Relaxed structures from a DFT study of the reaction SiH2Cl* → SiH2* + Cl* (decomposition of an adsorbed fragment; the group's Cl moves to a surface Si atom that is two bonds from its site, and its Si atom bonds to a surface Si atom that is bonded to its site) at neighbouring atoms of two dimers in one row (Si-SiH2Cl and Si-Cl) on otherwise clean Si(001)-2×1

They can include metastable forms and reference structures, such as a clean host or a free molecule. Learned potentials proposed many of the starting structures, and made any amorphous part.

A slab (Cl2H34Si113), relaxed in r2SCAN+rVV10 with the first 64 atoms held:
149
Lattice="15.3748 0 0 0 15.3748 0 0 0 25" pbc="T T F"
H 1.922 0.789 6
H 5.766 0.789 6
H 9.609 0.789 6
H 13.453 0.789 6
H 1.922 3.055 6
H 5.766 3.055 6
H 9.609 3.055 6
H 13.453 3.055 6
H 1.922 4.633 6
H 5.766 4.633 6
H 9.609 4.633 6
H 13.453 4.633 6
H 1.922 6.899 6
H 5.766 6.899 6
H 9.609 6.899 6
H 13.453 6.899 6
H 1.922 8.476 6
H 5.766 8.476 6
H 9.609 8.476 6
H 13.453 8.476 6
H 1.922 10.742 6
H 5.766 10.742 6
H 9.609 10.742 6
H 13.453 10.742 6
H 1.922 12.32 6
H 5.766 12.32 6
H 9.609 12.32 6
H 13.453 12.32 6
H 1.922 14.586 6
H 5.766 14.586 6
H 9.609 14.586 6
H 13.453 14.586 6
Si 1.922 1.922 6.968
Si 5.766 1.922 6.968
Si 9.609 1.922 6.968
Si 13.453 1.922 6.968
Si 1.922 5.766 6.968
Si 5.766 5.766 6.968
Si 9.609 5.766 6.968
Si 13.453 5.766 6.968
Si 1.922 9.609 6.968
Si 5.766 9.609 6.968
Si 9.609 9.609 6.968
Si 13.453 9.609 6.968
Si 1.922 13.453 6.968
Si 5.766 13.453 6.968
Si 9.609 13.453 6.968
Si 13.453 13.453 6.968
Si 0 1.922 8.327
Si 3.844 1.922 8.327
Si 7.687 1.922 8.327
Si 11.531 1.922 8.327
Si 0 5.766 8.327
Si 3.844 5.766 8.327
Si 7.687 5.766 8.327
Si 11.531 5.766 8.327
Si 0 9.609 8.327
Si 3.844 9.609 8.327
Si 7.687 9.609 8.327
Si 11.531 9.609 8.327
Si 0 13.453 8.327
Si 3.844 13.453 8.327
Si 7.687 13.453 8.327
Si 11.531 13.453 8.327
Si 3.9 0.004 9.685
Si 7.667 0.004 9.699
Si 11.546 0.007 9.717
Si 15.34 0.001 9.692
Si 3.866 3.837 9.678
Si 7.647 3.84 9.683
Si 11.578 3.831 9.663
Si 15.332 3.841 9.672
Si 3.889 7.694 9.664
Si 7.66 7.692 9.672
Si 11.596 7.702 9.673
Si 15.358 7.69 9.683
Si 3.869 11.528 9.694
Si 7.639 11.526 9.695
Si 11.54 11.522 9.694
Si 15.316 11.53 9.678
Si 1.941 0 10.939
Si 1.904 3.844 10.941
Si 9.628 3.803 10.915
Si 1.95 7.689 10.941
Si 9.634 7.728 10.911
Si 1.893 11.532 10.941
Si 9.592 0.023 11.031
Si 9.584 11.502 10.984
Si 5.785 0.011 11.149
Si 5.744 3.827 11.124
Si 13.454 3.837 11.118
Si 5.766 7.703 11.101
Si 13.481 7.694 11.132
Si 13.431 11.527 11.132
Si 13.454 0.004 11.155
Si 5.753 11.523 11.158
Si 9.709 5.767 12.109
Si 1.918 1.922 12.266
Si 1.944 5.766 12.267
Si 1.914 9.61 12.268
Si 9.566 9.579 12.335
Si 9.59 13.428 12.295
Si 1.915 13.454 12.268
Si 9.57 1.969 12.372
Si 5.744 5.774 12.465
Si 13.502 5.759 12.509
Si 13.454 9.61 12.547
Si 13.456 13.442 12.547
Si 5.746 13.459 12.549
Si 5.763 1.933 12.579
Si 13.459 1.939 12.555
Si 5.754 9.585 12.562
Si 7.866 5.776 13.469
Si 11.457 5.763 13.682
Si 3.727 1.812 13.803
Si 0.111 2.039 13.806
Si 11.439 1.972 13.828
Si 0.128 5.658 13.794
Si 3.765 5.876 13.801
Si 3.725 9.497 13.803
Si 11.418 9.593 13.793
Si 0.102 9.718 13.806
Si 0.103 13.343 13.805
Si 7.77 13.435 13.792
Si 11.421 13.416 13.781
Si 3.725 13.564 13.806
Si 7.752 2.03 13.917
Si 7.751 9.517 13.878
Si 0.981 0.002 14.537
Si 2.865 3.851 14.533
Si 0.993 7.69 14.536
Si 2.852 11.53 14.541
Si 8.442 0.014 14.903
Si 10.74 0.003 14.857
Si 10.781 3.923 14.939
Si 10.797 7.628 14.936
Si 8.394 4.076 15.005
Si 8.396 7.487 14.986
Si 8.371 11.498 15.01
Si 10.77 11.506 14.972
Si 3.203 0.002 15.267
Si 0.642 3.853 15.264
Si 3.219 7.685 15.263
Si 0.627 11.531 15.265
H 6.15 5.796 16.418
Si 7.64 5.794 16.512
Cl 11.572 7.553 16.868
Cl 7.617 11.537 16.947
H 8.027 5.805 17.95

A slab (Cl2H34Si113), relaxed in r2SCAN+rVV10 with the first 64 atoms held:
149
Lattice="15.3748 0 0 0 15.3748 0 0 0 25" pbc="T T F"
H 1.922 0.789 6
H 5.766 0.789 6
H 9.609 0.789 6
H 13.453 0.789 6
H 1.922 3.055 6
H 5.766 3.055 6
H 9.609 3.055 6
H 13.453 3.055 6
H 1.922 4.633 6
H 5.766 4.633 6
H 9.609 4.633 6
H 13.453 4.633 6
H 1.922 6.899 6
H 5.766 6.899 6
H 9.609 6.899 6
H 13.453 6.899 6
H 1.922 8.476 6
H 5.766 8.476 6
H 9.609 8.476 6
H 13.453 8.476 6
H 1.922 10.742 6
H 5.766 10.742 6
H 9.609 10.742 6
H 13.453 10.742 6
H 1.922 12.32 6
H 5.766 12.32 6
H 9.609 12.32 6
H 13.453 12.32 6
H 1.922 14.586 6
H 5.766 14.586 6
H 9.609 14.586 6
H 13.453 14.586 6
Si 1.922 1.922 6.968
Si 5.766 1.922 6.968
Si 9.609 1.922 6.968
Si 13.453 1.922 6.968
Si 1.922 5.766 6.968
Si 5.766 5.766 6.968
Si 9.609 5.766 6.968
Si 13.453 5.766 6.968
Si 1.922 9.609 6.968
Si 5.766 9.609 6.968
Si 9.609 9.609 6.968
Si 13.453 9.609 6.968
Si 1.922 13.453 6.968
Si 5.766 13.453 6.968
Si 9.609 13.453 6.968
Si 13.453 13.453 6.968
Si 0 1.922 8.327
Si 3.844 1.922 8.327
Si 7.687 1.922 8.327
Si 11.531 1.922 8.327
Si 0 5.766 8.327
Si 3.844 5.766 8.327
Si 7.687 5.766 8.327
Si 11.531 5.766 8.327
Si 0 9.609 8.327
Si 3.844 9.609 8.327
Si 7.687 9.609 8.327
Si 11.531 9.609 8.327
Si 0 13.453 8.327
Si 3.844 13.453 8.327
Si 7.687 13.453 8.327
Si 11.531 13.453 8.327
Si 3.894 0 9.674
Si 7.657 0 9.684
Si 11.564 0 9.696
Si 15.35 0 9.688
Si 3.873 3.842 9.688
Si 7.643 3.842 9.687
Si 11.565 3.844 9.674
Si 15.327 3.843 9.674
Si 3.893 7.687 9.673
Si 7.666 7.688 9.689
Si 11.566 7.687 9.699
Si 15.347 7.687 9.69
Si 3.873 11.533 9.688
Si 7.642 11.533 9.687
Si 11.565 11.531 9.674
Si 15.328 11.532 9.674
Si 1.946 0 10.942
Si 1.901 3.844 10.939
Si 9.612 3.846 10.936
Si 1.945 7.688 10.94
Si 1.902 11.531 10.939
Si 9.612 11.532 10.936
Si 9.605 0.002 10.973
Si 9.614 7.688 10.986
Si 5.769 0 11.127
Si 13.464 0 11.139
Si 5.754 3.835 11.147
Si 13.445 3.844 11.121
Si 5.773 7.687 11.122
Si 13.463 7.687 11.148
Si 5.754 11.54 11.147
Si 13.445 11.53 11.12
Si 1.924 1.924 12.268
Si 9.579 1.942 12.277
Si 9.607 5.741 12.281
Si 1.922 5.765 12.266
Si 1.923 9.61 12.266
Si 9.608 9.635 12.281
Si 9.578 13.436 12.278
Si 1.924 13.452 12.268
Si 13.472 1.929 12.534
Si 5.748 5.771 12.532
Si 13.466 5.751 12.543
Si 5.748 9.604 12.531
Si 13.466 9.624 12.542
Si 13.473 13.446 12.533
Si 5.766 1.906 12.551
Si 5.765 13.469 12.552
Si 3.739 1.812 13.802
Si 7.795 1.845 13.801
Si 0.112 2.034 13.803
Si 11.441 1.964 13.773
Si 0.111 5.652 13.803
Si 7.781 5.744 13.759
Si 11.429 5.731 13.774
Si 3.735 5.876 13.802
Si 3.736 9.501 13.802
Si 7.781 9.63 13.759
Si 11.431 9.641 13.775
Si 0.111 9.72 13.802
Si 0.112 13.338 13.804
Si 11.443 13.407 13.772
Si 7.794 13.529 13.801
Si 3.739 13.565 13.803
Si 0.985 -0.001 14.533
Si 2.862 3.843 14.538
Si 0.989 7.686 14.532
Si 2.862 11.534 14.538
Si 10.462 15.372 14.537
Si 8.386 7.687 14.911
Si 10.835 7.686 14.907
Si 8.348 3.812 14.967
Si 10.75 3.84 14.975
Si 10.749 11.532 14.972
Si 8.347 11.562 14.966
Si 8.258 -0.001 15.227
Si 3.205 0.001 15.261
Si 0.636 3.843 15.267
Si 3.212 7.688 15.262
Si 0.636 11.529 15.267
Cl 7.561 3.849 16.891
Si 9.612 7.691 16.88
Cl 7.56 11.525 16.891
H 9.621 6.454 17.699
H 9.621 8.937 17.684

A slab (Cl2H34Si113), relaxed in r2SCAN+rVV10 with the first 64 atoms held:
149
Lattice="15.3748 0 0 0 15.3748 0 0 0 25" pbc="T T F"
H 1.922 0.789 6
H 5.766 0.789 6
H 9.609 0.789 6
H 13.453 0.789 6
H 1.922 3.055 6
H 5.766 3.055 6
H 9.609 3.055 6
H 13.453 3.055 6
H 1.922 4.633 6
H 5.766 4.633 6
H 9.609 4.633 6
H 13.453 4.633 6
H 1.922 6.899 6
H 5.766 6.899 6
H 9.609 6.899 6
H 13.453 6.899 6
H 1.922 8.476 6
H 5.766 8.476 6
H 9.609 8.476 6
H 13.453 8.476 6
H 1.922 10.742 6
H 5.766 10.742 6
H 9.609 10.742 6
H 13.453 10.742 6
H 1.922 12.32 6
H 5.766 12.32 6
H 9.609 12.32 6
H 13.453 12.32 6
H 1.922 14.586 6
H 5.766 14.586 6
H 9.609 14.586 6
H 13.453 14.586 6
Si 1.922 1.922 6.968
Si 5.766 1.922 6.968
Si 9.609 1.922 6.968
Si 13.453 1.922 6.968
Si 1.922 5.766 6.968
Si 5.766 5.766 6.968
Si 9.609 5.766 6.968
Si 13.453 5.766 6.968
Si 1.922 9.609 6.968
Si 5.766 9.609 6.968
Si 9.609 9.609 6.968
Si 13.453 9.609 6.968
Si 1.922 13.453 6.968
Si 5.766 13.453 6.968
Si 9.609 13.453 6.968
Si 13.453 13.453 6.968
Si 0 1.922 8.327
Si 3.844 1.922 8.327
Si 7.687 1.922 8.327
Si 11.531 1.922 8.327
Si 0 5.766 8.327
Si 3.844 5.766 8.327
Si 7.687 5.766 8.327
Si 11.531 5.766 8.327
Si 0 9.609 8.327
Si 3.844 9.609 8.327
Si 7.687 9.609 8.327
Si 11.531 9.609 8.327
Si 0 13.453 8.327
Si 3.844 13.453 8.327
Si 7.687 13.453 8.327
Si 11.531 13.453 8.327
Si 3.901 0.002 9.677
Si 7.673 0.001 9.687
Si 11.587 -0.002 9.688
Si 15.354 0.001 9.687
Si 3.865 3.843 9.686
Si 7.629 3.843 9.685
Si 11.548 3.84 9.683
Si 15.316 3.841 9.678
Si 3.905 7.686 9.681
Si 7.67 7.688 9.689
Si 11.576 7.69 9.693
Si 15.354 7.687 9.687
Si 3.861 11.532 9.683
Si 7.631 11.531 9.679
Si 11.56 11.532 9.675
Si 15.317 11.533 9.678
Si 1.95 0 10.94
Si 1.893 3.844 10.939
Si 9.585 3.842 10.945
Si 1.951 7.687 10.94
Si 1.893 11.531 10.942
Si 9.595 11.527 10.924
Si 9.624 7.698 10.971
Si 9.634 15.367 10.959
Si 5.786 0.011 11.129
Si 13.477 -0.001 11.146
Si 5.742 3.846 11.145
Si 13.43 3.834 11.131
Si 5.788 7.68 11.141
Si 13.472 7.688 11.14
Si 5.742 11.53 11.132
Si 13.436 11.539 11.133
Si 1.921 1.922 12.265
Si 9.607 1.921 12.285
Si 1.924 5.764 12.267
Si 9.579 5.758 12.271
Si 1.922 9.609 12.268
Si 9.607 9.636 12.274
Si 9.641 13.429 12.259
Si 1.92 13.454 12.268
Si 13.47 5.752 12.534
Si 5.751 9.61 12.537
Si 13.468 9.618 12.536
Si 5.742 13.463 12.524
Si 5.764 1.922 12.553
Si 13.452 1.922 12.555
Si 5.774 5.76 12.562
Si 13.451 13.454 12.555
Si 7.781 13.436 13.739
Si 3.734 1.817 13.803
Si 11.427 1.803 13.823
Si 0.108 2.028 13.803
Si 7.785 2.036 13.825
Si 0.111 5.653 13.803
Si 7.813 5.673 13.806
Si 11.432 5.769 13.763
Si 3.74 5.875 13.803
Si 3.735 9.501 13.802
Si 7.787 9.634 13.765
Si 11.43 9.636 13.76
Si 0.109 9.719 13.803
Si 0.105 13.344 13.804
Si 11.414 13.521 13.796
Si 3.733 13.566 13.805
Si 8.728 0.035 14.539
Si 2.851 3.848 14.538
Si 0.988 7.687 14.535
Si 2.855 11.533 14.536
Si 0.992 15.372 14.537
Si 10.488 3.797 14.564
Si 8.362 7.675 14.908
Si 10.803 7.701 14.918
Si 8.428 11.546 14.979
Si 10.844 11.563 14.971
Si 3.216 0.005 15.266
Si 0.628 3.84 15.266
Si 8.273 3.853 15.273
Si 3.212 7.688 15.261
Si 0.632 11.532 15.264
Si 10.937 15.348 15.255
Si 9.575 7.701 16.889
Cl 11.555 11.535 16.92
Cl 7.677 11.577 16.913
H 9.596 6.462 17.703
H 9.589 8.942 17.699

A slab (Cl2H34Si113), relaxed in r2SCAN+rVV10 with the first 64 atoms held:
149
Lattice="15.3748 0 0 0 15.3748 0 0 0 25" pbc="T T F"
H 1.922 0.789 6
H 5.766 0.789 6
H 9.609 0.789 6
H 13.453 0.789 6
H 1.922 3.055 6
H 5.766 3.055 6
H 9.609 3.055 6
H 13.453 3.055 6
H 1.922 4.633 6
H 5.766 4.633 6
H 9.609 4.633 6
H 13.453 4.633 6
H 1.922 6.899 6
H 5.766 6.899 6
H 9.609 6.899 6
H 13.453 6.899 6
H 1.922 8.476 6
H 5.766 8.476 6
H 9.609 8.476 6
H 13.453 8.476 6
H 1.922 10.742 6
H 5.766 10.742 6
H 9.609 10.742 6
H 13.453 10.742 6
H 1.922 12.32 6
H 5.766 12.32 6
H 9.609 12.32 6
H 13.453 12.32 6
H 1.922 14.586 6
H 5.766 14.586 6
H 9.609 14.586 6
H 13.453 14.586 6
Si 1.922 1.922 6.968
Si 5.766 1.922 6.968
Si 9.609 1.922 6.968
Si 13.453 1.922 6.968
Si 1.922 5.766 6.968
Si 5.766 5.766 6.968
Si 9.609 5.766 6.968
Si 13.453 5.766 6.968
Si 1.922 9.609 6.968
Si 5.766 9.609 6.968
Si 9.609 9.609 6.968
Si 13.453 9.609 6.968
Si 1.922 13.453 6.968
Si 5.766 13.453 6.968
Si 9.609 13.453 6.968
Si 13.453 13.453 6.968
Si 0 1.922 8.327
Si 3.844 1.922 8.327
Si 7.687 1.922 8.327
Si 11.531 1.922 8.327
Si 0 5.766 8.327
Si 3.844 5.766 8.327
Si 7.687 5.766 8.327
Si 11.531 5.766 8.327
Si 0 9.609 8.327
Si 3.844 9.609 8.327
Si 7.687 9.609 8.327
Si 11.531 9.609 8.327
Si 0 13.453 8.327
Si 3.844 13.453 8.327
Si 7.687 13.453 8.327
Si 11.531 13.453 8.327
Si 3.9 0.004 9.684
Si 7.671 0.003 9.699
Si 11.556 0.007 9.715
Si 15.342 0.001 9.691
Si 3.862 3.837 9.678
Si 7.639 3.842 9.678
Si 11.575 3.83 9.666
Si 15.327 3.84 9.675
Si 3.891 7.694 9.665
Si 7.66 7.692 9.671
Si 11.597 7.702 9.673
Si 15.36 7.69 9.681
Si 3.867 11.528 9.694
Si 7.638 11.526 9.695
Si 11.54 11.523 9.697
Si 15.313 11.531 9.68
Si 1.943 -0.001 10.939
Si 1.9 3.843 10.942
Si 9.615 3.811 10.906
Si 1.951 7.689 10.941
Si 9.634 7.726 10.91
Si 1.891 11.532 10.942
Si 9.603 0.015 11.025
Si 9.581 11.498 10.986
Si 5.788 0.012 11.144
Si 5.741 3.83 11.122
Si 13.449 3.831 11.125
Si 5.768 7.703 11.103
Si 13.484 7.694 11.129
Si 13.429 11.533 11.14
Si 13.461 0.002 11.158
Si 5.752 11.52 11.157
Si 9.712 5.768 12.112
Si 1.917 1.92 12.266
Si 1.945 5.766 12.268
Si 1.913 9.609 12.269
Si 9.568 9.575 12.335
Si 9.619 13.423 12.302
Si 1.917 13.454 12.269
Si 9.59 1.971 12.354
Si 5.746 5.774 12.468
Si 13.505 5.759 12.506
Si 13.457 9.609 12.544
Si 5.744 13.461 12.542
Si 5.763 1.933 12.572
Si 13.445 1.931 12.566
Si 5.758 9.586 12.567
Si 13.446 13.448 12.561
Si 7.87 5.782 13.471
Si 11.464 5.757 13.682
Si 3.728 1.813 13.802
Si 11.415 1.906 13.837
Si 0.107 2.034 13.806
Si 0.129 5.657 13.795
Si 3.765 5.878 13.802
Si 3.726 9.496 13.802
Si 11.424 9.592 13.785
Si 0.103 9.717 13.809
Si 0.104 13.346 13.805
Si 7.769 13.413 13.785
Si 11.419 13.482 13.821
Si 3.728 13.565 13.808
Si 7.752 2.058 13.912
Si 7.757 9.521 13.883
Si 0.986 0.002 14.54
Si 2.866 3.852 14.533
Si 0.995 7.688 14.537
Si 2.855 11.53 14.541
Si 8.705 0.028 14.587
Si 10.815 3.898 14.925
Si 10.809 7.628 14.934
Si 8.434 4.088 15.003
Si 8.407 7.489 14.991
Si 8.41 11.496 15.014
Si 10.804 11.52 14.954
Si 10.918 0.002 15.154
Si 3.211 0.004 15.269
Si 0.644 3.85 15.261
Si 3.221 7.685 15.265
Si 0.631 11.532 15.263
H 6.171 5.78 16.432
Si 7.661 5.789 16.519
Cl 11.596 7.556 16.861
Cl 7.652 11.558 16.949
H 8.056 5.797 17.954

A slab (Cl2H34Si113), relaxed in r2SCAN+rVV10 with the first 64 atoms held:
149
Lattice="15.3748 0 0 0 15.3748 0 0 0 25" pbc="T T F"
H 1.922 0.789 6
H 5.766 0.789 6
H 9.609 0.789 6
H 13.453 0.789 6
H 1.922 3.055 6
H 5.766 3.055 6
H 9.609 3.055 6
H 13.453 3.055 6
H 1.922 4.633 6
H 5.766 4.633 6
H 9.609 4.633 6
H 13.453 4.633 6
H 1.922 6.899 6
H 5.766 6.899 6
H 9.609 6.899 6
H 13.453 6.899 6
H 1.922 8.476 6
H 5.766 8.476 6
H 9.609 8.476 6
H 13.453 8.476 6
H 1.922 10.742 6
H 5.766 10.742 6
H 9.609 10.742 6
H 13.453 10.742 6
H 1.922 12.32 6
H 5.766 12.32 6
H 9.609 12.32 6
H 13.453 12.32 6
H 1.922 14.586 6
H 5.766 14.586 6
H 9.609 14.586 6
H 13.453 14.586 6
Si 1.922 1.922 6.968
Si 5.766 1.922 6.968
Si 9.609 1.922 6.968
Si 13.453 1.922 6.968
Si 1.922 5.766 6.968
Si 5.766 5.766 6.968
Si 9.609 5.766 6.968
Si 13.453 5.766 6.968
Si 1.922 9.609 6.968
Si 5.766 9.609 6.968
Si 9.609 9.609 6.968
Si 13.453 9.609 6.968
Si 1.922 13.453 6.968
Si 5.766 13.453 6.968
Si 9.609 13.453 6.968
Si 13.453 13.453 6.968
Si 0 1.922 8.327
Si 3.844 1.922 8.327
Si 7.687 1.922 8.327
Si 11.531 1.922 8.327
Si 0 5.766 8.327
Si 3.844 5.766 8.327
Si 7.687 5.766 8.327
Si 11.531 5.766 8.327
Si 0 9.609 8.327
Si 3.844 9.609 8.327
Si 7.687 9.609 8.327
Si 11.531 9.609 8.327
Si 0 13.453 8.327
Si 3.844 13.453 8.327
Si 7.687 13.453 8.327
Si 11.531 13.453 8.327
Si 3.894 0 9.672
Si 7.672 0 9.688
Si 11.577 0 9.696
Si 15.349 0 9.687
Si 3.864 3.843 9.685
Si 7.637 3.844 9.683
Si 11.561 3.842 9.677
Si 15.32 3.842 9.677
Si 3.897 7.687 9.677
Si 7.668 7.687 9.689
Si 11.568 7.687 9.699
Si 15.349 7.688 9.687
Si 3.864 11.531 9.685
Si 7.636 11.531 9.683
Si 11.561 11.533 9.677
Si 15.32 11.533 9.677
Si 1.946 0 10.939
Si 1.896 3.844 10.941
Si 9.6 3.85 10.933
Si 1.946 7.687 10.939
Si 1.895 11.531 10.941
Si 9.6 11.525 10.932
Si 9.624 0 10.979
Si 9.615 7.687 10.985
Si 5.778 0 11.116
Si 13.473 0 11.149
Si 5.746 3.846 11.136
Si 13.44 3.836 11.131
Si 5.78 7.687 11.128
Si 13.468 7.687 11.143
Si 5.746 11.528 11.136
Si 13.439 11.539 11.131
Si 1.924 1.921 12.267
Si 9.641 1.949 12.275
Si 9.612 5.743 12.28
Si 1.924 5.767 12.267
Si 1.924 9.608 12.267
Si 9.612 9.632 12.281
Si 9.641 13.427 12.275
Si 1.924 13.454 12.266
Si 5.746 1.912 12.527
Si 5.753 5.769 12.54
Si 13.47 5.754 12.536
Si 5.753 9.605 12.54
Si 13.47 9.621 12.535
Si 5.745 13.462 12.527
Si 13.456 1.924 12.555
Si 13.456 13.451 12.555
Si 3.736 1.813 13.804
Si 11.426 1.871 13.807
Si 0.111 2.027 13.802
Si 7.78 1.952 13.758
Si 0.112 5.654 13.801
Si 7.792 5.745 13.768
Si 11.439 5.733 13.766
Si 3.736 5.879 13.804
Si 3.736 9.497 13.804
Si 7.792 9.628 13.768
Si 11.438 9.642 13.766
Si 0.111 9.719 13.801
Si 0.111 13.346 13.802
Si 7.78 13.421 13.757
Si 11.426 13.504 13.807
Si 3.736 13.564 13.804
Si 1 -0.001 14.534
Si 8.771 -0.001 14.535
Si 2.861 3.846 14.539
Si 0.991 7.686 14.534
Si 2.861 11.53 14.538
Si 8.4 7.686 14.918
Si 10.846 7.687 14.901
Si 8.435 3.843 14.988
Si 10.828 3.82 14.96
Si 8.434 11.531 14.987
Si 10.827 11.554 14.959
Si 10.971 0.001 15.199
Si 3.223 0.001 15.268
Si 0.637 3.841 15.26
Si 3.214 7.688 15.27
Si 0.637 11.532 15.26
Cl 7.626 3.819 16.903
Si 9.636 7.687 16.882
Cl 7.623 11.554 16.901
H 9.644 6.448 17.696
H 9.642 8.929 17.692
